Relaxed structures: Fm-3m NaCl(110) on R3c BiAlO3(11-20)

2 cells of NaCl(110) on 1 of BiAlO3(11-20), with [001] along [1-10-1]; the film is strained by −2.6% and −3.6% in the plane and +2.8% along its normal. The learned potential PET-MAD placed the film on the substrate, for up to three pairs of terminations. DFT then relaxed up to 6 Å on each side of the interface, with the rest of the substrate held and the rest of the film rigid, and the same atoms of each slab alone.

The interface (14 Al, 14 Bi, 20 Cl, 20 Na and 42 O atoms), relaxed in r2SCAN+rVV10:
110
Lattice="5.3878 0 0 0.0728 7.5934 0 0 0 51.84" pbc="T T F"
O 2.088 2.393 6.66
O 1.519 5.845 6.84
Bi 0.89 3.89 7.449
O 3.318 0.109 7.515
Bi 0.171 0.002 7.898
Al 3.016 1.836 8.045
Al 2.897 6.042 8.095
O 2.832 4.226 8.361
O 4.528 1.928 9.039
O 4.516 6.167 9.163
O 1.822 1.906 9.413
O 1.698 6.447 9.368
O 0.555 4.067 10.357
Al 0.255 2.152 10.53
Al 0.34 5.932 10.613
Bi 2.764 3.925 10.662
Bi 2.682 0.223 10.798
O 0.401 0.295 10.964
O 4.4 2.397 11.905
O 1.914 5.855 11.852
O 1.726 2.326 12.005
O 4.619 5.865 12.132
O 3.153 0.262 13.106
Bi 0.063 0.044 13.32
Al 3.023 2.116 13.32
Bi 0.099 3.841 13.32
Al 3.06 5.913 13.32
O 3.189 4.058 13.534
O 4.582 2.068 14.509
O 1.712 6.168 14.593
O 4.406 6.168 14.723
O 1.888 2.068 14.807
O 0.495 4.058 15.782
Bi 2.757 0.044 15.996
Al 0.329 2.116 15.996
Bi 2.793 3.841 15.996
Al 0.366 5.913 15.996
O 0.459 0.262 16.21
O 1.925 5.865 17.184
O 4.37 2.372 17.269
O 1.676 2.372 17.398
O 4.619 5.865 17.483
O 3.153 0.262 18.457
Bi 0.063 0.044 18.671
Al 3.023 2.116 18.671
Bi 0.099 3.841 18.671
Al 3.06 5.913 18.671
O 3.189 4.058 18.885
O 4.54 2.062 19.921
O 1.713 6.135 19.926
O 1.836 2.079 20.097
O 4.416 6.167 20.098
O 0.476 4.072 21.102
Bi 2.733 3.948 21.232
Bi 2.727 0.159 21.276
Al 0.324 2.112 21.401
Al 0.352 5.968 21.406
O 0.519 0.262 21.567
O 1.928 5.727 22.479
O 1.756 2.471 22.637
O 4.548 2.364 22.871
O 4.685 5.762 22.981
O 2.954 0.256 23.567
Al 3.011 2.186 23.879
Al 3.065 5.891 23.862
Bi 0.13 4.017 24.04
O 3.343 4.045 24.348
Bi 0.875 0.267 24.576
O 2.053 6.209 25.305
O 2.068 1.851 25.368
Na 2.509 3.993 26.682
Cl 5.204 4.006 26.947
Cl 5.184 0.213 27.107
Na 2.56 0.217 27.155
Cl 2.554 2.155 29.023
Na 5.251 2.169 29.039
Na 5.291 5.84 29.033
Cl 2.593 5.856 29.007
Na 2.538 0.206 31.017
Cl 5.232 0.206 31.011
Na 2.578 4.007 31.048
Cl 5.271 4.006 31.056
Cl 2.558 2.106 33.057
Na 5.252 2.106 33.057
Cl 2.594 5.903 33.057
Na 5.288 5.903 33.057
Na 2.54 0.208 35.074
Cl 5.234 0.208 35.074
Na 2.576 4.004 35.074
Cl 5.27 4.004 35.074
Cl 2.558 2.106 37.091
Na 5.252 2.106 37.091
Cl 2.594 5.903 37.091
Na 5.288 5.903 37.091
Na 2.54 0.208 39.109
Cl 5.234 0.208 39.109
Na 2.576 4.004 39.109
Cl 5.27 4.004 39.109
Cl 2.557 2.105 41.146
Na 5.251 2.107 41.091
Cl 2.594 5.902 41.146
Na 5.287 5.904 41.091
Cl 5.233 0.208 43.103
Cl 5.27 4.004 43.103
Na 2.539 0.21 43.214
Na 2.576 4.007 43.214
Na 5.249 2.103 44.987
Na 5.286 5.9 44.987
Cl 2.558 2.106 45.199
Cl 2.594 5.903 45.199

The strained slab of Fm-3m NaCl(110) alone (20 Cl and 20 Na atoms), relaxed in r2SCAN+rVV10:
40
Lattice="5.3878 0 0 0.0728 7.5934 0 0 0 32" pbc="T T F"
Cl 0.261 0.538 6.884
Cl 0.297 4.334 6.884
Na 2.953 0.537 7.094
Na 2.989 4.334 7.094
Na 0.28 2.438 8.869
Na 0.316 6.234 8.869
Cl 2.973 2.438 8.979
Cl 3.01 6.235 8.979
Cl 0.262 0.538 10.938
Cl 0.298 4.335 10.938
Na 2.956 0.54 10.989
Na 2.992 4.337 10.989
Na 0.281 2.438 12.973
Cl 2.975 2.438 12.973
Na 0.318 6.234 12.973
Cl 3.011 6.234 12.973
Cl 0.263 0.539 14.991
Na 2.957 0.539 14.991
Cl 0.299 4.336 14.991
Na 2.993 4.336 14.991
Na 0.281 2.438 17.008
Cl 2.975 2.438 17.008
Na 0.318 6.234 17.008
Cl 3.011 6.234 17.008
Cl 0.263 0.539 19.025
Na 2.957 0.539 19.025
Cl 0.299 4.336 19.025
Na 2.993 4.336 19.025
Na 0.28 2.439 21.008
Na 0.317 6.235 21.008
Cl 2.975 2.437 21.062
Cl 3.011 6.234 21.062
Cl 0.263 0.539 23.02
Cl 0.299 4.336 23.02
Na 2.957 0.542 23.13
Na 2.993 4.338 23.13
Na 0.279 2.435 24.904
Na 0.315 6.232 24.904
Cl 2.975 2.438 25.116
Cl 3.011 6.235 25.116

The interface (14 Al, 14 Bi, 20 Cl, 20 Na and 42 O atoms), relaxed in r2SCAN+rVV10:
110
Lattice="5.3878 0 0 0.0728 7.5934 0 0 0 51.84" pbc="T T F"
O 4.176 2.322 6.684
O 4.414 5.783 6.847
Bi 5.238 3.905 7.581
O 3.051 0.223 7.747
Bi 5.234 0.099 7.758
Al 3.12 2.039 8.146
Al 3.126 5.962 8.185
O 3.176 4.07 8.291
O 4.565 1.868 9.225
O 1.669 6.189 9.204
O 1.837 2.037 9.401
O 4.433 6.305 9.411
O 0.485 4.061 10.412
Al 0.309 2.127 10.621
Al 0.368 5.93 10.626
Bi 2.72 0.138 10.715
Bi 2.724 3.9 10.711
O 0.496 0.266 10.958
O 1.932 5.84 11.833
O 4.388 2.368 11.945
O 1.702 2.361 12.031
O 4.619 5.865 12.14
O 3.153 0.262 13.115
Bi 0.063 0.044 13.329
Al 3.023 2.116 13.329
Bi 0.099 3.841 13.329
Al 3.06 5.913 13.329
O 3.189 4.058 13.543
O 4.582 2.068 14.518
O 1.712 6.168 14.602
O 4.406 6.168 14.732
O 1.888 2.068 14.816
O 0.495 4.058 15.791
Bi 2.757 0.044 16.005
Al 0.329 2.116 16.005
Bi 2.793 3.841 16.005
Al 0.366 5.913 16.005
O 0.459 0.262 16.218
O 1.925 5.865 17.193
O 4.37 2.372 17.278
O 1.676 2.372 17.407
O 4.619 5.865 17.492
O 3.153 0.262 18.466
Bi 0.063 0.044 18.68
Al 3.023 2.116 18.68
Bi 0.099 3.841 18.68
Al 3.06 5.913 18.68
O 3.189 4.058 18.894
O 4.611 2.057 19.834
O 1.753 6.11 19.997
O 4.436 6.153 20.059
O 1.921 2.071 20.209
O 0.51 4.058 21.076
Bi 2.698 0.102 21.345
Bi 2.745 3.99 21.257
Al 0.317 2.126 21.364
Al 0.333 5.934 21.401
O 0.468 0.268 21.555
O 4.334 2.493 22.541
O 1.847 5.811 22.631
O 4.577 5.706 22.805
O 1.554 2.424 22.875
O 3.068 0.308 23.646
Al 3.078 2.177 23.821
Al 3.137 5.835 23.891
Bi 5.41 3.808 24.117
O 3.109 4.027 24.327
Bi 5.228 0.081 24.418
O 4.365 1.959 25.133
O 4.02 6.292 25.408
Na 3.531 4.414 26.835
Cl 0.98 0.353 26.992
Cl 0.866 4.18 26.962
Na 3.615 0.409 27.091
Na 0.861 2.327 28.972
Cl 3.557 2.363 28.955
Na 0.902 6.056 29.004
Cl 3.599 6.107 29.041
Cl 0.84 0.418 30.987
Na 3.533 0.438 31.003
Cl 0.883 4.198 31.018
Na 3.577 4.206 31.017
Na 0.861 2.313 33.027
Cl 3.555 2.313 33.027
Na 0.897 6.11 33.027
Cl 3.591 6.11 33.027
Cl 0.843 0.415 35.044
Na 3.537 0.415 35.044
Cl 0.879 4.212 35.044
Na 3.573 4.212 35.044
Na 0.861 2.313 37.062
Cl 3.555 2.313 37.062
Na 0.897 6.11 37.062
Cl 3.591 6.11 37.062
Cl 0.843 0.415 39.079
Na 3.537 0.415 39.079
Cl 0.879 4.212 39.079
Na 3.573 4.212 39.079
Na 0.86 2.314 41.061
Cl 3.554 2.313 41.116
Na 0.897 6.111 41.061
Cl 3.591 6.109 41.116
Cl 0.842 0.415 43.074
Cl 0.879 4.212 43.074
Na 3.536 0.417 43.184
Na 3.573 4.214 43.184
Na 0.858 2.311 44.957
Na 0.895 6.107 44.957
Cl 3.555 2.314 45.17
Cl 3.591 6.11 45.17

The interface (14 Al, 14 Bi, 20 Cl, 20 Na and 42 O atoms), relaxed in r2SCAN+rVV10:
110
Lattice="5.3878 0 0 0.0728 7.5934 0 0 0 51.84" pbc="T T F"
O 4.513 5.861 6.678
O 1.227 2.212 6.833
Bi 5.332 0.047 7.58
O 3.182 0.384 7.55
Bi 0.197 3.829 7.798
Al 2.711 2.104 7.872
O 3.005 3.985 7.893
Al 3.206 5.832 7.919
O 4.566 2.132 8.913
O 1.723 6.189 8.958
O 4.385 6.183 9.276
O 1.884 2.035 9.459
O 0.515 4.073 10.226
Bi 2.764 0.033 10.472
Al 0.294 2.102 10.463
Bi 2.787 3.825 10.543
Al 0.363 5.932 10.474
O 0.445 0.254 10.722
O 4.35 2.374 11.742
O 1.926 5.852 11.653
O 1.647 2.416 11.94
O 4.619 5.865 11.979
O 3.153 0.262 12.953
Bi 0.063 0.044 13.167
Al 3.023 2.116 13.167
Bi 0.099 3.841 13.167
Al 3.06 5.913 13.167
O 3.189 4.058 13.381
O 4.582 2.068 14.356
O 1.712 6.168 14.44
O 4.406 6.168 14.57
O 1.888 2.068 14.654
O 0.495 4.058 15.629
Bi 2.757 0.044 15.843
Al 0.329 2.116 15.843
Bi 2.793 3.841 15.843
Al 0.366 5.913 15.843
O 0.459 0.262 16.057
O 1.925 5.865 17.031
O 4.37 2.372 17.116
O 1.676 2.372 17.245
O 4.619 5.865 17.33
O 3.153 0.262 18.304
Bi 0.063 0.044 18.518
Al 3.023 2.116 18.518
Bi 0.099 3.841 18.518
Al 3.06 5.913 18.518
O 3.189 4.058 18.732
O 4.585 2.062 19.73
O 1.707 6.216 19.764
O 4.402 6.184 19.934
O 1.889 2.03 20.008
O 0.51 4.07 20.899
Bi 2.696 0.078 21.071
Bi 2.767 3.853 21.151
Al 0.336 5.907 21.247
Al 0.286 2.139 21.316
O 0.488 0.257 21.482
O 1.99 5.824 22.293
O 4.33 2.397 22.526
O 1.656 2.488 22.634
O 4.613 5.783 22.743
Al 3.018 1.981 23.63
Al 2.982 6.054 23.805
O 2.917 0.26 23.941
Bi 0.234 7.212 24.238
Bi 5.304 3.91 24.593
O 1.548 5.662 24.831
O 3.345 2.918 25.066
O 4.197 5.722 25.141
Na 3.046 1.064 26.724
Na 2.873 4.63 26.741
Cl 0.344 0.591 26.907
Cl 0.277 4.09 27.247
Cl 3.008 6.346 28.884
Cl 2.979 2.474 29.024
Na 0.309 6.245 28.958
Na 0.287 2.328 29.169
Na 2.954 0.543 31.006
Cl 0.301 4.352 31.021
Na 2.995 4.396 30.967
Cl 0.26 0.483 31.053
Na 0.28 2.437 33.041
Cl 2.974 2.437 33.041
Na 0.317 6.233 33.041
Cl 3.011 6.233 33.041
Cl 0.262 0.538 35.058
Na 2.956 0.538 35.058
Cl 0.299 4.335 35.058
Na 2.993 4.335 35.058
Na 0.28 2.437 37.076
Cl 2.974 2.437 37.076
Na 0.317 6.233 37.076
Cl 3.011 6.233 37.076
Cl 0.262 0.538 39.093
Na 2.956 0.538 39.093
Cl 0.299 4.335 39.093
Na 2.993 4.335 39.093
Na 0.28 2.438 41.075
Cl 2.974 2.436 41.13
Na 0.316 6.234 41.075
Cl 3.01 6.233 41.13
Cl 0.262 0.538 43.088
Cl 0.298 4.335 43.088
Na 2.956 0.541 43.198
Na 2.992 4.337 43.198
Na 0.278 2.434 44.971
Na 0.314 6.231 44.971
Cl 2.974 2.437 45.184
Cl 3.01 6.234 45.184
